Relaxed point defects in Lu6PtCl10 (P-1)

Each is one defect in a periodic cell, named by the atoms that it adds and removes. Nearby atoms may have rearranged, and its site needn't be the most stable one. Unless it was free, the lattice is the bulk crystal's, which may come from another functional.

One Lu vacancy (Cl30Lu17Pt3, charge -3), loosely relaxed in r2SCAN+rVV10:
50
Lattice="-3.511 4.8981 7.8649 -5.818 3.2913 -7.8603 -11.216 -8.2129 -0.0141" pbc="T T T"
Pt -5.825 3.273 -7.805
Cl -12.509 -0.363 -6.531
Lu -15.033 -4.368 -6.261
Lu -6.811 2.041 -5.691
Cl -12.588 -3.89 -5.01
Cl -11.598 2.404 -4.227
Cl -4.638 2.41 -4.222
Cl -8.303 0.905 -3.81
Cl -11.291 -1.05 -2.84
Cl -18.134 -1.024 -2.831
Cl -14.76 -2.967 -2.226
Cl -7.982 -2.986 -2.231
Lu -12.645 1.204 -2.043
Lu -8.741 -0.481 -1.67
Lu -15.732 -0.639 -1.522
Cl -11.335 -4.58 -1.346
Cl -13.821 3.571 -1.335
Cl -7.018 3.744 -1.345
Lu -5.795 -2.175 -0.967
Lu -12.635 -2.257 -0.829
Lu -8.385 5.893 -0.8
Cl -17.122 1.695 -0.659
Cl -10.331 1.742 -0.699
Cl -3.316 1.774 -0.545
Pt -13.709 -0.029 -0.009
Pt -6.833 -0.023 -0.019
Cl -10.301 -1.728 0.626
Cl -3.369 -1.767 0.706
Cl -17.11 -1.737 0.678
Lu -7.736 2.27 0.71
Lu -14.723 2.236 0.813
Lu -12.286 -6.012 0.87
Cl -13.499 -3.612 1.405
Lu -4.794 0.607 1.419
Cl -9.29 4.505 1.378
Lu -11.641 0.573 1.467
Lu -7.883 -1.211 1.941
Lu -14.755 -1.252 2.016
Cl -5.606 3.04 2.088
Cl -10.088 -5.237 2.189
Cl -12.624 2.881 2.235
Cl -9.304 1.004 2.769
Cl -2.422 1.017 2.906
Cl -12.604 -0.876 3.644
Cl -15.826 -2.44 4.235
Cl -9.018 -2.437 4.22
Cl -7.718 3.507 4.98
Cl -4.651 1.983 5.662
Lu -13.707 -2.101 5.885
Lu -5.645 4.344 6.44

One Lu vacancy (Cl30Lu17Pt3, charge -2, atomic moments summing to 0.5 μB), loosely relaxed in r2SCAN+rVV10:
50
Lattice="-3.511 4.8981 7.8649 -5.818 3.2913 -7.8603 -11.216 -8.2129 -0.0141" pbc="T T T"
Pt -5.826 3.267 -7.804
Lu -15.036 -4.381 -6.263
Lu -6.798 2.045 -5.7
Cl -12.594 -3.894 -5.012
Cl -4.647 2.405 -4.218
Cl -11.613 2.452 -4.242
Cl -8.295 0.917 -3.796
Cl -18.118 -1.033 -2.822
Cl -11.29 -1.048 -2.834
Cl -7.962 -2.952 -2.255
Cl -14.773 -2.972 -2.22
Cl -10.468 5.266 -2.196
Lu -12.646 1.206 -2.032
Lu -8.764 -0.47 -1.704
Lu -15.721 -0.635 -1.516
Cl -11.338 -4.59 -1.338
Cl -13.826 3.574 -1.33
Cl -7.045 3.698 -1.316
Lu -5.777 -2.193 -0.979
Lu -12.657 -2.276 -0.832
Lu -8.372 5.906 -0.802
Cl -17.116 1.689 -0.653
Cl -10.317 1.737 -0.692
Cl -3.365 1.728 -0.524
Pt -13.693 -0.027 -0.009
Pt -6.833 -0.007 -0.037
Cl -10.232 -1.706 0.585
Cl -3.395 -1.758 0.696
Cl -17.101 -1.748 0.674
Lu -7.788 2.295 0.742
Lu -14.727 2.22 0.824
Lu -12.272 -6.019 0.862
Cl -6.732 -3.618 1.268
Cl -13.497 -3.622 1.403
Cl -9.296 4.505 1.384
Lu -11.65 0.57 1.482
Lu -4.782 0.595 1.457
Lu -7.863 -1.191 1.927
Lu -14.744 -1.252 2.014
Cl -5.645 3.003 2.103
Cl -10.1 -5.259 2.201
Cl -12.619 2.889 2.226
Cl -9.266 1.002 2.764
Cl -2.428 1.007 2.908
Cl -12.598 -0.879 3.653
Cl -15.816 -2.445 4.233
Cl -8.977 -2.439 4.198
Cl -7.764 3.598 5.007
Lu -13.7 -2.113 5.895
Lu -5.61 4.333 6.429

One Pt vacancy (Cl30Lu18Pt2, charge +2), loosely relaxed in r2SCAN+rVV10:
50
Lattice="-3.511 4.8981 7.8649 -5.818 3.2913 -7.8603 -11.216 -8.2129 -0.0141" pbc="T T T"
Lu -14.863 -4.261 -6.145
Lu -7.03 1.915 -5.733
Cl -12.503 -3.99 -4.978
Cl -11.552 2.431 -4.209
Cl -4.826 2.483 -4.213
Cl -8.064 0.955 -3.54
Cl -11.247 -1.025 -2.851
Cl -18.272 -0.975 -2.685
Cl -14.777 -2.914 -2.385
Cl -7.983 -2.935 -2.229
Cl -10.213 5.403 -2.08
Lu -12.65 1.217 -2.025
Lu -5.855 1.405 -1.934
Lu -15.726 -0.616 -1.565
Lu -8.895 -0.597 -1.475
Cl -11.368 -4.803 -1.358
Cl -13.779 3.623 -1.328
Cl -6.984 3.729 -1.212
Lu -12.678 -2.317 -0.903
Lu -5.86 -2.253 -0.88
Cl -3.234 1.586 -0.71
Cl -17.114 1.742 -0.616
Cl -10.275 1.752 -0.644
Lu -8.537 6.674 -0.5
Pt -13.706 -0.056 -0.029
Pt -6.836 0.029 0.014
Lu -12.004 -6.696 0.478
Cl -10.268 -1.777 0.623
Cl -3.428 -1.767 0.595
Cl -17.31 -1.614 0.689
Lu -14.68 2.229 0.865
Lu -7.867 2.294 0.878
Cl -13.558 -3.755 1.186
Cl -6.764 -3.65 1.307
Cl -9.173 4.781 1.335
Lu -11.641 0.575 1.462
Lu -4.817 0.591 1.548
Lu -14.692 -1.436 1.917
Lu -7.893 -1.246 2.006
Cl -10.325 -5.43 2.059
Cl -12.555 2.913 2.211
Cl -5.768 2.89 2.363
Cl -2.27 0.952 2.663
Cl -9.288 1 2.833
Cl -12.48 -0.987 3.519
Cl -15.719 -2.508 4.194
Cl -8.992 -2.458 4.19
Cl -8.041 3.963 4.958
Lu -13.515 -1.939 5.714
Lu -5.678 4.235 6.123

One Pt vacancy (Cl30Lu18Pt2, charge -2, atomic moments summing to 2.3 μB), relaxed in r2SCAN+rVV10:
50
Lattice="-3.511 4.8981 7.8649 -5.818 3.2913 -7.8603 -11.216 -8.2129 -0.0141" pbc="T T T"
Lu -15.11 -4.45 -6.619
Lu -6.836 2.238 -6.055
Cl -12.763 -3.993 -5.089
Cl -4.753 2.523 -4.318
Cl -11.576 2.469 -4.211
Cl -7.897 0.903 -3.725
Cl -18.157 -1.077 -2.923
Cl -11.27 -1.056 -2.813
Cl -7.874 -2.898 -2.258
Cl -14.845 -2.975 -2.219
Lu -5.76 1.315 -2.09
Lu -12.689 1.168 -1.996
Lu -8.818 -0.541 -1.581
Lu -15.856 -0.656 -1.464
Cl -11.333 -4.662 -1.373
Cl -7.043 3.711 -1.376
Cl -13.832 3.578 -1.328
Lu -5.725 -2.182 -0.878
Lu -12.724 -2.354 -0.81
Cl -17.096 1.781 -0.705
Cl -3.41 1.868 -0.732
Lu -8.309 6.185 -0.727
Cl -10.304 1.704 -0.648
Pt -13.745 -0.084 0.021
Pt -6.794 0.058 -0.04
Cl -10.24 -1.732 0.627
Lu -12.234 -6.21 0.708
Cl -17.132 -1.893 0.71
Cl -3.447 -1.808 0.685
Lu -7.819 2.329 0.792
Lu -14.814 2.154 0.859
Cl -6.705 -3.607 1.308
Cl -13.5 -3.737 1.356
Lu -4.683 0.632 1.445
Cl -9.212 4.64 1.355
Lu -11.724 0.514 1.564
Lu -7.852 -1.201 1.972
Cl -10.146 -5.41 2.104
Lu -14.786 -1.338 2.07
Cl -12.666 2.873 2.239
Cl -5.698 2.951 2.199
Cl -9.269 1.026 2.792
Cl -2.384 1.056 2.906
Cl -12.647 -0.93 3.706
Cl -8.966 -2.496 4.188
Cl -15.793 -2.546 4.298
Cl -7.781 3.971 5.068
Cl -4.575 2.095 5.732
Lu -13.709 -2.259 6.036
Lu -5.433 4.423 6.6

One Pt vacancy (Cl30Lu18Pt2, charge -4), relaxed in r2SCAN+rVV10:
50
Lattice="-3.511 4.8981 7.8649 -5.818 3.2913 -7.8603 -11.216 -8.2129 -0.0141" pbc="T T T"
Cl -9.189 1.246 -7.062
Lu -15.297 -4.5 -6.722
Lu -6.877 2.281 -5.931
Cl -12.898 -3.943 -5.088
Cl -8.235 4.349 -4.758
Cl -4.682 2.373 -4.352
Cl -11.563 2.372 -4.101
Cl -7.846 0.842 -3.673
Cl -11.318 -1.141 -2.763
Cl -15.197 -2.882 -2.264
Cl -7.807 -2.831 -2.242
Lu -5.638 1.262 -2.1
Lu -12.802 1.067 -2.042
Cl -10.526 5.268 -1.94
Lu -8.764 -0.504 -1.467
Cl -7.003 3.647 -1.409
Cl -11.378 -4.508 -1.332
Cl -13.862 3.546 -1.346
Lu -16.262 -0.58 -1.223
Lu -13.048 -2.407 -0.947
Cl -3.281 2.056 -0.915
Lu -8.304 6.122 -0.867
Lu -5.63 -2.18 -0.841
Cl -10.402 1.607 -0.723
Pt -13.885 -0.102 0.005
Pt -6.66 0.081 -0.021
Cl -10.143 -1.633 0.705
Lu -12.233 -6.147 0.843
Lu -14.916 2.156 0.828
Cl -17.26 -2.082 0.888
Lu -7.492 2.391 0.929
Lu -4.273 0.559 1.191
Cl -6.684 -3.571 1.332
Cl -9.164 4.483 1.309
Cl -13.536 -3.674 1.386
Lu -11.78 0.479 1.451
Cl -10.013 -5.295 1.921
Lu -7.743 -1.092 2.026
Lu -14.907 -1.291 2.08
Cl -12.738 2.806 2.226
Cl -5.339 2.857 2.24
Cl -9.226 1.115 2.743
Cl -12.696 -0.87 3.653
Cl -8.989 -2.399 4.09
Cl -15.861 -2.403 4.331
Cl -12.308 -4.379 4.734
Cl -7.644 3.913 5.073
Lu -13.662 -2.307 5.907
Lu -5.238 4.474 6.702
Cl -11.353 -1.27 7.044

One Pt vacancy (Cl30Lu18Pt2, charge +1, atomic moments summing to 0.6 μB), relaxed in r2SCAN+rVV10:
50
Lattice="-3.511 4.8981 7.8649 -5.818 3.2913 -7.8603 -11.216 -8.2129 -0.0141" pbc="T T T"
Lu -14.903 -4.262 -6.213
Lu -6.961 1.966 -5.753
Cl -12.539 -3.984 -4.984
Cl -11.553 2.433 -4.209
Cl -4.756 2.465 -4.192
Cl -8.045 0.945 -3.571
Cl -11.264 -1.051 -2.846
Cl -18.275 -0.986 -2.702
Cl -14.796 -2.918 -2.368
Cl -7.966 -2.94 -2.238
Cl -10.222 5.39 -2.111
Lu -12.646 1.213 -2.024
Lu -5.855 1.38 -1.966
Lu -15.741 -0.612 -1.552
Lu -8.897 -0.604 -1.49
Cl -11.351 -4.791 -1.338
Cl -13.788 3.619 -1.338
Cl -6.96 3.719 -1.241
Lu -12.706 -2.334 -0.881
Lu -5.837 -2.24 -0.877
Cl -3.233 1.595 -0.686
Cl -10.27 1.754 -0.65
Cl -17.091 1.751 -0.648
Lu -8.565 6.687 -0.508
Pt -13.703 -0.057 -0.029
Pt -6.839 0.031 0.009
Lu -11.978 -6.713 0.486
Cl -10.271 -1.778 0.631
Cl -3.452 -1.778 0.628
Cl -17.309 -1.62 0.666
Lu -14.706 2.213 0.857
Lu -7.835 2.307 0.864
Cl -13.582 -3.744 1.223
Cl -6.753 -3.645 1.318
Cl -9.191 4.766 1.319
Lu -11.644 0.579 1.47
Lu -4.801 0.585 1.531
Lu -14.687 -1.404 1.948
Lu -7.894 -1.24 2.003
Cl -10.322 -5.416 2.089
Cl -12.576 2.915 2.217
Cl -5.744 2.892 2.349
Cl -2.268 0.961 2.682
Cl -9.277 1.023 2.828
Cl -12.495 -0.971 3.551
Cl -15.79 -2.488 4.173
Cl -8.989 -2.459 4.188
Cl -8.004 3.96 4.965
Lu -13.583 -1.991 5.732
Lu -5.64 4.237 6.194

One Pt vacancy (Cl30Lu18Pt2, charge -1, atomic moments summing to 2.8 μB), loosely relaxed in r2SCAN+rVV10:
50
Lattice="-3.511 4.8981 7.8649 -5.818 3.2913 -7.8603 -11.216 -8.2129 -0.0141" pbc="T T T"
Lu -15.141 -4.367 -6.57
Lu -6.778 2.185 -6.055
Cl -15.956 -2.05 -5.663
Cl -12.734 -3.986 -5.111
Cl -4.754 2.523 -4.3
Cl -11.575 2.458 -4.208
Cl -7.862 0.918 -3.733
Cl -18.183 -1.044 -2.788
Cl -11.257 -1.026 -2.833
Cl -7.88 -2.894 -2.265
Cl -14.787 -3.008 -2.23
Lu -5.755 1.325 -2.054
Cl -10.447 5.301 -2.148
Lu -12.658 1.188 -1.982
Lu -8.831 -0.543 -1.587
Lu -15.743 -0.67 -1.539
Cl -11.306 -4.609 -1.415
Cl -7.049 3.707 -1.35
Cl -13.839 3.588 -1.338
Lu -5.754 -2.195 -0.877
Lu -12.671 -2.346 -0.821
Cl -17.115 1.676 -0.737
Cl -3.351 1.779 -0.658
Lu -8.388 6.09 -0.728
Cl -10.285 1.714 -0.637
Pt -13.715 -0.089 0.019
Pt -6.804 0.051 -0.035
Cl -17.2 -1.777 0.625
Cl -10.235 -1.734 0.631
Lu -12.128 -6.141 0.689
Cl -3.409 -1.742 0.687
Lu -14.807 2.145 0.827
Lu -7.85 2.3 0.811
Cl -13.49 -3.73 1.34
Cl -6.691 -3.619 1.3
Cl -9.28 4.582 1.356
Lu -4.769 0.646 1.516
Lu -11.711 0.523 1.582
Lu -14.781 -1.346 2.039
Lu -7.859 -1.223 1.969
Cl -12.675 2.881 2.219
Cl -5.742 2.978 2.228
Cl -9.264 1.002 2.816
Cl -2.345 1.012 2.806
Cl -12.689 -0.927 3.727
Cl -8.938 -2.483 4.187
Cl -15.848 -2.493 4.301
Cl -7.815 3.969 5.068
Lu -13.783 -2.216 6.043
Lu -5.444 4.367 6.521

One Pt vacancy (Cl30Lu18Pt2, charge -3, atomic moments summing to 1.7 μB), relaxed in r2SCAN+rVV10:
50
Lattice="-3.511 4.8981 7.8649 -5.818 3.2913 -7.8603 -11.216 -8.2129 -0.0141" pbc="T T T"
Lu -15.008 -4.457 -6.611
Cl -12.441 -0.258 -6.489
Lu -6.626 2.2 -6.031
Cl -12.733 -3.952 -4.92
Cl -4.577 2.388 -4.261
Cl -11.617 2.487 -4.187
Cl -7.812 0.883 -3.741
Cl -11.336 -1.058 -2.815
Cl -7.827 -2.865 -2.284
Cl -10.262 5.364 -2.251
Cl -15.18 -2.975 -2.166
Lu -5.71 1.306 -2.062
Lu -12.846 1.117 -2.039
Lu -8.822 -0.538 -1.596
Cl -11.3 -4.576 -1.375
Cl -7.053 3.685 -1.397
Cl -13.816 3.595 -1.295
Lu -16.256 -0.641 -1.194
Lu -12.991 -2.382 -0.943
Lu -5.702 -2.186 -0.844
Cl -10.368 1.669 -0.713
Lu -8.25 6.186 -0.702
Cl -3.286 1.721 -0.631
Pt -6.801 0.053 -0.05
Pt -13.874 -0.101 -0.004
Cl -10.25 -1.677 0.598
Lu -12.011 -6.161 0.736
Cl -3.339 -1.695 0.692
Lu -7.821 2.325 0.774
Lu -14.928 2.13 0.861
Cl -17.192 -2.123 0.975
Cl -13.497 -3.74 1.317
Cl -9.175 4.566 1.379
Lu -11.795 0.489 1.461
Lu -4.751 0.605 1.501
Cl -9.913 -5.281 2.009
Lu -7.902 -1.179 1.961
Lu -14.857 -1.325 2.084
Cl -12.729 2.832 2.215
Cl -5.75 2.891 2.282
Cl -9.331 1.065 2.725
Cl -2.327 1.001 2.756
Cl -12.667 -0.868 3.661
Cl -9.017 -2.385 4.101
Cl -15.726 -2.554 4.322
Cl -12.402 -4.344 4.775
Cl -7.73 3.936 5.134
Lu -13.585 -2.229 5.994
Lu -5.253 4.354 6.584
Cl -11.295 -1.226 7.067

One Cl vacancy (Cl29Lu18Pt3, charge -1), loosely relaxed in r2SCAN+rVV10:
50
Lattice="-3.511 4.8981 7.8649 -5.818 3.2913 -7.8603 -11.216 -8.2129 -0.0141" pbc="T T T"
Pt -5.812 3.29 -7.851
Cl -12.56 -0.39 -6.54
Lu -14.985 -4.322 -6.341
Lu -6.892 2.058 -5.837
Cl -12.576 -3.918 -5.025
Cl -4.712 2.411 -4.216
Cl -7.99 0.906 -3.65
Cl -11.307 -0.963 -3.002
Cl -18.084 -1.051 -2.828
Cl -14.66 -2.953 -2.24
Cl -8.064 -2.957 -2.223
Lu -5.868 1.188 -2.025
Lu -12.622 1.257 -2.042
Lu -15.655 -0.665 -1.506
Cl -11.337 -4.609 -1.388
Lu -9.086 -0.646 -1.395
Cl -6.947 3.636 -1.35
Cl -13.782 3.65 -1.31
Lu -5.944 -2.282 -0.879
Lu -12.462 -2.203 -0.802
Lu -8.306 5.938 -0.837
Cl -3.452 1.706 -0.655
Cl -10.265 1.883 -0.749
Cl -17.081 1.681 -0.65
Pt -13.628 -0.014 -0.013
Pt -6.939 -0.027 -0.011
Cl -17.107 -1.766 0.66
Cl -3.457 -1.724 0.656
Lu -12.236 -5.959 0.823
Lu -7.898 2.251 0.834
Lu -14.588 2.23 0.899
Cl -13.531 -3.641 1.335
Lu -11.489 0.451 1.431
Cl -9.194 4.581 1.362
Lu -4.9 0.539 1.507
Lu -8.165 -1.284 1.91
Lu -14.689 -1.247 2.002
Cl -10.113 -5.272 2.221
Cl -12.444 2.902 2.181
Cl -5.766 2.924 2.214
Cl -2.472 1.02 2.808
Cl -9.25 1.101 2.907
Cl -12.552 -0.923 3.632
Cl -5.86 -0.815 3.612
Cl -15.809 -2.451 4.21
Cl -9.01 -2.426 4.259
Cl -7.95 3.87 5.031
Cl -4.606 1.975 5.622
Lu -13.637 -2.08 5.851
Lu -5.548 4.313 6.347

One Cl vacancy (Cl29Lu18Pt3, charge -3, atomic moments summing to 1 μB), relaxed in r2SCAN+rVV10:
50
Lattice="-3.511 4.8981 7.8649 -5.818 3.2913 -7.8603 -11.216 -8.2129 -0.0141" pbc="T T T"
Lu -14.962 -4.307 -6.38
Lu -6.87 2.076 -5.826
Cl -12.581 -3.899 -5.025
Cl -4.688 2.462 -4.207
Cl -7.963 0.939 -3.685
Cl -11.306 -0.982 -3.116
Cl -18.081 -1.084 -2.814
Cl -8.277 -2.93 -2.326
Cl -14.634 -2.942 -2.188
Lu -5.893 1.146 -2.04
Lu -12.53 1.207 -1.999
Lu -15.599 -0.649 -1.505
Cl -11.438 -4.635 -1.41
Lu -9.28 -0.588 -1.261
Cl -6.922 3.624 -1.313
Cl -13.738 3.704 -1.258
Lu -6.168 -2.384 -1.026
Cl -10.218 2.115 -0.869
Lu -8.286 5.929 -0.806
Lu -12.336 -2.113 -0.724
Cl -17.111 1.648 -0.711
Cl -3.468 1.681 -0.66
Pt -6.923 -0.099 -0.054
Pt -20.533 -0.023 -0.002
Pt -13.648 0.04 0.046
Cl -17.083 -1.747 0.677
Cl -3.4 -1.711 0.725
Lu -12.248 -5.958 0.812
Lu -8.01 2.12 0.814
Lu -14.437 2.322 0.997
Cl -6.82 -3.751 1.235
Lu -11.313 0.422 1.309
Cl -13.566 -3.658 1.36
Cl -9.077 4.607 1.425
Lu -4.944 0.474 1.511
Lu -8.317 -1.285 1.839
Lu -14.642 -1.214 2.046
Cl -10.126 -5.286 2.224
Cl -5.827 2.847 2.201
Cl -12.274 2.948 2.171
Cl -2.461 1.048 2.804
Cl -9.252 1.107 3.048
Cl -5.871 -0.845 3.608
Cl -12.572 -0.91 3.694
Cl -15.834 -2.502 4.215
Cl -8.955 -2.46 4.251
Cl -7.947 3.85 5.033
Cl -4.562 2.017 5.587
Lu -13.646 -2.093 5.838
Lu -5.568 4.292 6.393

One Cl vacancy (Cl29Lu18Pt3, charge -2, atomic moments summing to 0.5 μB), loosely relaxed in r2SCAN+rVV10:
50
Lattice="-3.511 4.8981 7.8649 -5.818 3.2913 -7.8603 -11.216 -8.2129 -0.0141" pbc="T T T"
Cl -12.557 -0.437 -6.576
Lu -14.984 -4.331 -6.352
Lu -6.893 2.056 -5.84
Cl -12.556 -3.916 -5.046
Cl -4.7 2.434 -4.21
Cl -7.972 0.917 -3.684
Cl -11.314 -0.933 -3.031
Cl -18.039 -1.079 -2.806
Cl -8.217 -2.923 -2.306
Cl -14.615 -2.935 -2.227
Lu -5.909 1.149 -2.039
Lu -12.602 1.267 -2.046
Lu -15.596 -0.654 -1.481
Cl -11.402 -4.657 -1.438
Cl -6.948 3.62 -1.328
Cl -13.761 3.674 -1.31
Lu -9.27 -0.63 -1.207
Lu -6.118 -2.351 -0.962
Lu -12.391 -2.208 -0.759
Cl -10.29 2.017 -0.829
Lu -8.294 5.925 -0.83
Cl -17.065 1.649 -0.662
Cl -3.46 1.69 -0.658
Pt -6.94 -0.075 -0.04
Pt -13.574 -0.002 0.008
Pt -9.311 8.176 0.006
Cl -17.056 -1.747 0.672
Cl -3.431 -1.705 0.673
Lu -12.24 -5.979 0.797
Lu -7.991 2.15 0.829
Lu -14.517 2.261 0.916
Cl -13.484 -3.639 1.358
Cl -9.135 4.585 1.379
Lu -11.413 0.508 1.463
Lu -4.947 0.508 1.505
Lu -8.303 -1.225 1.872
Lu -14.625 -1.218 2.025
Cl -12.38 2.987 2.142
Cl -10.115 -5.283 2.205
Cl -5.822 2.887 2.2
Cl -2.468 1.038 2.785
Cl -9.257 1.159 3.062
Cl -5.865 -0.82 3.607
Cl -12.514 -0.941 3.665
Cl -15.773 -2.5 4.19
Cl -8.992 -2.441 4.256
Cl -7.955 3.857 5.049
Cl -4.577 1.994 5.594
Lu -13.618 -2.109 5.852
Lu -5.554 4.299 6.365

One Cl vacancy (Cl29Lu18Pt3, charge -4, atomic moments summing to 0.5 μB), loosely relaxed in r2SCAN+rVV10:
50
Lattice="-3.511 4.8981 7.8649 -5.818 3.2913 -7.8603 -11.216 -8.2129 -0.0141" pbc="T T T"
Lu -14.952 -4.306 -6.404
Lu -6.835 2.078 -5.822
Cl -12.589 -3.886 -5.022
Cl -11.679 2.414 -4.254
Cl -4.637 2.46 -4.217
Cl -7.922 0.941 -3.705
Cl -11.294 -0.989 -3.085
Cl -18.082 -1.098 -2.828
Cl -8.415 -2.928 -2.31
Cl -14.647 -2.937 -2.178
Lu -5.883 1.144 -2.032
Lu -12.519 1.216 -1.981
Lu -15.585 -0.624 -1.525
Cl -11.449 -4.63 -1.414
Cl -6.938 3.614 -1.336
Lu -9.319 -0.517 -1.153
Cl -13.682 3.737 -1.24
Lu -6.253 -2.437 -1.108
Cl -10.205 2.155 -0.993
Cl -17.127 1.632 -0.762
Lu -8.279 5.915 -0.805
Lu -12.343 -2.093 -0.702
Cl -3.446 1.701 -0.644
Pt -6.847 -0.147 -0.08
Pt -20.523 -0.031 -0.014
Pt -13.671 0.059 0.056
Cl -17.074 -1.746 0.671
Lu -12.245 -5.971 0.8
Cl -3.353 -1.701 0.762
Lu -8.13 1.999 0.81
Lu -14.377 2.355 1.024
Cl -6.837 -3.823 1.158
Cl -13.548 -3.659 1.382
Lu -11.302 0.418 1.351
Cl -9.076 4.583 1.406
Lu -4.964 0.479 1.539
Lu -8.363 -1.181 1.828
Lu -14.65 -1.196 2.044
Cl -10.126 -5.292 2.221
Cl -5.879 2.822 2.201
Cl -12.218 2.975 2.189
Cl -2.431 1.054 2.811
Cl -9.273 1.102 3.208
Cl -12.573 -0.923 3.698
Cl -15.846 -2.5 4.208
Cl -8.93 -2.47 4.231
Cl -7.914 3.873 5.009
Cl -4.552 2.039 5.566
Lu -13.66 -2.113 5.822
Lu -5.581 4.289 6.416

One interstitial Lu atom (Cl30Lu19Pt3, charge +3), loosely relaxed in r2SCAN+rVV10:
52
Lattice="-3.511 4.8981 7.8649 -5.818 3.2913 -7.8603 -11.216 -8.2129 -0.0141" pbc="T T T"
Pt -16.578 -4.793 -7.578
Cl -9.054 1.61 -7.136
Cl -12.467 -0.324 -6.541
Lu -6.801 2.042 -5.735
Cl -12.801 -3.966 -5.376
Lu -15.421 -3.933 -5.229
Cl -11.517 2.296 -4.267
Cl -4.57 1.984 -4.145
Cl -7.928 0.968 -3.59
Cl -11.245 -1.044 -2.882
Cl -14.505 -3.461 -2.558
Lu -15.238 -0.993 -2.642
Cl -7.881 -2.789 -2.456
Cl -17.857 -0.998 -2.467
Cl -10.195 5.396 -2.155
Lu -12.639 1.237 -2.112
Lu -5.733 1.233 -1.916
Lu -8.839 -0.542 -1.586
Cl -13.599 3.71 -1.406
Cl -7 3.591 -1.317
Cl -11.222 -4.503 -1.205
Lu -5.83 -2.244 -0.966
Lu -12.604 -2.265 -0.905
Cl -10.387 1.673 -0.709
Cl -3.268 1.672 -0.54
Lu -8.247 5.813 -0.538
Pt -14.088 -0.137 -0.285
Lu -17.088 -0.017 0.002
Pt -6.817 -0.008 0.007
Cl -10.364 -1.684 0.55
Lu -14.713 2.362 0.559
Lu -12.25 -5.957 0.906
Cl -17.122 -2.413 1.042
Lu -7.803 2.233 0.969
Cl -13.634 -3.716 1.2
Lu -11.843 0.524 1.331
Cl -9.354 4.47 1.437
Lu -4.792 0.528 1.595
Lu -14.766 -1.504 1.917
Lu -7.903 -1.253 1.927
Cl -12.768 2.778 2.179
Cl -5.759 2.77 2.47
Cl -10.348 -4.757 2.553
Cl -9.467 0.974 2.659
Cl -2.386 1.031 2.896
Cl -12.707 -0.869 3.482
Cl -9.058 -1.983 4.166
Cl -15.642 -2.469 4.379
Cl -7.673 3.914 5.214
Lu -13.597 -1.81 5.952
Lu -5.297 4.36 6.546
Cl -11.234 -0.919 6.806

One interstitial Lu atom (Cl30Lu19Pt3, charge +2, atomic moments summing to 0.7 μB), loosely relaxed in r2SCAN+rVV10:
52
Lattice="-3.511 4.8981 7.8649 -5.818 3.2913 -7.8603 -11.216 -8.2129 -0.0141" pbc="T T T"
Pt -16.693 -4.806 -7.609
Cl -12.442 -0.33 -6.523
Lu -6.812 2.067 -5.727
Cl -12.683 -4.058 -5.314
Lu -15.334 -3.952 -5.34
Cl -11.51 2.319 -4.266
Cl -4.575 2.013 -4.149
Cl -7.939 0.955 -3.586
Cl -11.223 -1.053 -2.893
Cl -14.519 -3.427 -2.579
Cl -7.862 -2.792 -2.451
Lu -15.331 -0.978 -2.518
Cl -17.982 -0.885 -2.54
Lu -12.633 1.218 -2.117
Cl -10.258 5.367 -2.138
Lu -5.742 1.236 -1.926
Lu -8.844 -0.555 -1.571
Cl -13.612 3.704 -1.409
Cl -7.014 3.603 -1.333
Cl -11.232 -4.529 -1.229
Lu -12.604 -2.283 -0.92
Lu -5.82 -2.246 -0.945
Cl -10.36 1.669 -0.709
Lu -8.279 5.85 -0.561
Cl -3.292 1.695 -0.547
Pt -13.968 -0.126 -0.252
Lu -17.087 -0.017 0.004
Pt -6.819 -0.01 0.006
Cl -10.34 -1.708 0.555
Lu -14.678 2.326 0.58
Cl -3.268 -1.68 0.725
Lu -12.246 -5.943 0.917
Lu -7.814 2.233 0.947
Cl -17.12 -2.417 1.013
Cl -13.618 -3.697 1.222
Lu -11.818 0.51 1.357
Cl -9.343 4.477 1.434
Lu -4.792 0.541 1.579
Lu -14.762 -1.45 1.912
Lu -7.893 -1.258 1.938
Cl -12.704 2.809 2.162
Cl -5.773 2.778 2.457
Cl -10.331 -4.795 2.579
Cl -9.432 0.97 2.681
Cl -2.413 1.042 2.903
Cl -12.675 -0.891 3.499
Cl -9.054 -2.021 4.168
Cl -15.681 -2.445 4.363
Cl -7.706 3.914 5.194
Lu -13.595 -1.878 5.951
Lu -5.322 4.375 6.524
Cl -11.237 -0.913 6.844

One interstitial Pt atom (Cl30Lu18Pt4, charge -2), loosely relaxed in r2SCAN+rVV10:
52
Lattice="-3.511 4.8981 7.8649 -5.818 3.2913 -7.8603 -11.216 -8.2129 -0.0141" pbc="T T T"
Cl -12.387 -0.272 -6.499
Lu -15.073 -4.62 -5.851
Lu -6.842 2.136 -5.653
Cl -15.349 -1.865 -5.616
Cl -12.525 -4.035 -5.043
Pt -5.67 3.83 -3.853
Cl -8.124 0.698 -3.793
Cl -11.33 -0.982 -2.98
Cl -7.835 -3.006 -2.292
Lu -5.851 1.341 -2.292
Cl -14.838 -2.985 -2.217
Lu -12.689 1.224 -2.101
Cl -11.061 -4.289 -1.745
Lu -8.899 -0.69 -1.653
Lu -15.765 -0.591 -1.592
Cl -7.198 3.782 -1.351
Cl -13.781 3.606 -1.296
Lu -12.656 -2.321 -0.961
Lu -5.783 -2.2 -0.861
Cl -3.585 1.846 -0.928
Cl -10.334 1.664 -0.805
Cl -16.998 1.777 -0.801
Lu -8.417 6.129 -0.732
Pt -6.913 0.072 -0.18
Pt -13.703 -0.079 -0.087
Pt -11.236 -7.994 0.172
Cl -17.091 -1.779 0.544
Cl -10.263 -1.766 0.576
Cl -3.484 -1.574 0.68
Lu -8 2.308 0.685
Lu -14.77 2.154 0.774
Cl -9.666 4.474 1.038
Cl -13.452 -3.779 1.223
Lu -4.878 0.774 1.282
Lu -11.677 0.517 1.435
Lu -11.938 -6.044 1.872
Lu -14.698 -1.378 1.935
Lu -7.892 -1.176 1.889
Cl -5.894 3.063 2.063
Cl -12.679 2.799 2.23
Cl -9.313 1.03 2.738
Cl -2.909 1.091 2.983
Cl -7.811 6.049 3.227
Cl -12.533 -0.986 3.523
Cl -5.879 -0.692 3.575
Cl -9.024 -2.328 4.154
Cl -15.663 -2.439 4.257
Cl -12.389 -4.215 5.031
Cl -7.79 3.603 5.119
Cl -4.655 2.251 5.641
Lu -13.664 -1.835 6.054
Lu -5.559 4.564 6.479
